Relaxed crystal structures

Y2MgS4 (Fd-3m), relaxed in r2SCAN+rVV10:
{"group": "Fd-3m", "origin": 2, "cell": {"a": 11.105}, "sites": [["Y", "16c", 0, 0, 0], ["Mg", "8b", 0.375, 0.375, 0.375], ["S", "32e", 0.2457, 0.2457, 0.2457]]}
